Relaxed crystal structures

Mg2HgZn2Se5 (C2), relaxed in HSE06:
{"group": "C2", "cell": {"a": 13.091, "b": 5.9, "c": 9.354, "beta": 134.9}, "sites": [["Hg", "2a", 0, 0, 0], ["Mg", "4c", 0.1974, -0.0008, 0.7943], ["Zn", "4c", 0.3984, 0.0005, 0.5959], ["Se", "4c", 0.0984, 0.2685, 0.8891], ["Se", "4c", 0.2066, 0.7431, 0.3185], ["Se", "2b", 0, 0.7343, 0.5]]}

Mg2Zn3Se5 (C2), relaxed in HSE06:
{"group": "C2", "cell": {"a": 12.988, "b": 5.806, "c": 9.157, "beta": 135.01}, "sites": [["Zn", "2a", 0, 0, 0], ["Mg", "4c", 0.2006, -0.0033, 0.7983], ["Zn", "4c", 0.3972, -0.0023, 0.5989], ["Se", "4c", 0.0919, 0.2476, 0.893], ["Se", "4c", 0.1964, 0.7564, 0.3012], ["Se", "2b", 0, 0.73, 0.5]]}
